Relaxed structures: AlAs0.4375Sb0.5625/Al0.75Ga0.25As0.75Sb0.25 on InP(110)

Each layer is strained to the substrate's lattice, and an alloy is one quasirandom cell.

Bulk Al0.75Ga0.25As0.75Sb0.25, strained in its (110) plane (12 Al, 12 As, 4 Ga and 4 Sb atoms), relaxed in r2SCAN+rVV10:
32
Lattice="8.3226 0 0 0 11.77 0 0 0 8.1092" pbc="T T T"
Al 0.096 0.097 1.029
Al 4.054 0.006 1.134
As 2.067 4.391 1.062
As 6.259 4.391 1.063
Al 0.003 5.803 1.134
Al 4.161 5.793 1.114
As 2.053 10.328 1.074
Sb 6.26 10.337 1.062
As 0.019 1.515 3.049
Al 6.25 2.891 3.047
As 4.144 1.515 3.06
Al 2.075 2.91 3.06
As 0.017 7.335 3.056
As 4.142 7.331 3.059
Al 6.255 8.701 3.125
Al 2.063 8.787 3.051
Ga 0.01 0.024 5.036
As 2.065 4.394 5.02
As 6.262 4.394 5.025
Ga 0.02 5.805 4.974
Al 4.145 5.771 4.973
As 2.067 10.331 5.018
As 6.257 10.342 4.987
Ga 4.154 11.72 4.97
Al 6.237 8.922 6.974
As 0.021 1.508 7.077
Sb 4.151 1.506 7.084
Al 1.987 3.028 7.076
Al 6.345 3.006 7.093
Sb 0.012 7.347 7.089
Sb 4.141 7.346 7.082
Ga 2.078 8.975 7.092

A superlattice of the two layers (56 Al, 38 As, 8 Ga and 26 Sb atoms), relaxed in r2SCAN:
128
Lattice="8.3226 0 0 0 11.77 0 0 0 33.148" pbc="T T T"
Al 0.012 11.761 1.049
As 2.037 4.412 1.063
Sb 6.271 4.413 1.068
As 2.044 10.296 1.078
As 6.291 10.305 1.084
Al 4.164 11.582 1.067
Al 0.106 5.928 1.193
Al 4.044 5.867 1.192
Al 1.981 2.937 3.031
Al 6.25 8.76 3.027
As 0.054 1.403 3.085
Sb 4.128 1.422 3.126
Al 6.362 2.805 3.144
As 0.036 7.439 3.132
As 4.126 7.433 3.105
Al 2.073 8.865 3.135
Al 0.117 0.005 5.129
Al 4.156 6.034 5.135
Sb 2.069 4.442 5.213
Sb 6.256 4.447 5.206
Al 0.007 6.049 5.161
As 2.054 10.258 5.219
Sb 6.255 10.275 5.212
Al 4.032 11.697 5.26
Sb 0.039 1.418 7.392
Sb 4.121 1.425 7.431
Al 6.246 2.969 7.395
Sb 0.034 7.397 7.425
Sb 4.128 7.404 7.415
Al 2.063 9.029 7.393
Al 2.073 3.08 7.505
Al 6.258 8.932 7.497
As 6.266 10.289 9.536
Al 4.159 11.595 9.532
As 2.061 4.448 9.562
Sb 6.255 4.439 9.588
Al 0.11 5.932 9.617
Al 4.046 5.91 9.62
As 2.064 10.278 9.55
Al 0.012 11.682 9.591
Al 1.984 2.92 11.493
Al 6.242 8.763 11.47
As 0.05 1.395 11.571
Sb 4.134 1.416 11.603
As 0.032 7.448 11.561
As 4.128 7.444 11.552
Al 2.079 8.863 11.608
Al 6.362 2.808 11.658
Al 0.117 0.023 13.629
Sb 2.061 4.443 13.648
Al 4.153 6.011 13.554
Al 0.011 6.054 13.589
Sb 6.262 10.282 13.642
Sb 6.264 4.449 13.728
As 2.053 10.259 13.707
Al 4.038 11.701 13.753
Sb 4.114 7.343 15.846
Al 6.249 8.846 15.846
Sb 0.036 1.48 15.869
Sb 4.124 1.488 15.898
Sb 0.047 7.342 15.887
Al 2.071 9.014 15.877
Al 2.076 3.122 15.959
Al 6.245 3.051 15.988
As 6.237 4.419 18.045
Al 0.005 5.8 18.048
Al 4.155 5.824 18.04
As 2.083 10.291 18.019
Sb 6.235 10.307 18.02
Al 4.05 0.011 18.076
As 2.085 4.424 18.058
Al 0.106 11.767 18.075
As 0.016 1.506 20.019
As 4.145 1.506 20.007
Al 2.078 2.9 20.023
Al 6.244 2.887 20.002
As 0.012 7.326 19.984
As 4.145 7.322 20.011
Al 2.071 8.764 19.998
Al 6.248 8.689 20.089
Ga 0.017 5.798 21.911
Al 4.144 5.754 21.921
Ga 4.154 11.704 21.916
Ga 0.011 0.019 22.005
As 2.061 4.381 21.984
As 6.262 4.381 21.977
As 2.064 10.318 21.96
As 6.26 10.331 21.955
Al 6.235 8.916 23.948
As 0.02 1.496 24.048
Sb 4.15 1.49 24.03
Al 1.986 3.015 24.041
Al 6.344 2.992 24.037
Sb 0.009 7.338 24.034
Sb 4.142 7.334 24.032
Ga 2.077 8.961 24.036
Al 0.096 0.082 26.103
As 2.066 4.384 26.132
As 6.258 4.385 26.099
As 2.052 10.31 26.13
Al 0.001 5.794 26.191
Al 4.161 5.784 26.179
Sb 6.259 10.319 26.16
Al 4.051 11.76 26.189
As 0.018 1.509 28.114
As 4.142 1.511 28.103
Al 2.074 2.908 28.131
Al 6.248 2.883 28.067
As 0.015 7.313 28.125
As 4.141 7.308 28.138
Al 2.062 8.765 28.105
Al 6.253 8.681 28.232
As 6.256 4.375 30.036
As 2.07 10.319 30.048
Ga 4.15 11.704 29.999
As 2.067 4.374 30.117
Ga 0.012 5.789 30.053
Al 4.149 5.767 30.07
As 6.252 10.323 30.103
Ga 0.014 11.766 30.087
Al 6.352 2.913 32.028
As 0.018 1.434 32.144
Sb 4.152 1.438 32.138
Sb 0.006 7.383 32.146
Ga 2.074 8.969 32.119
Al 1.98 2.978 32.158
Sb 4.153 7.38 32.174
Al 6.246 8.986 32.165
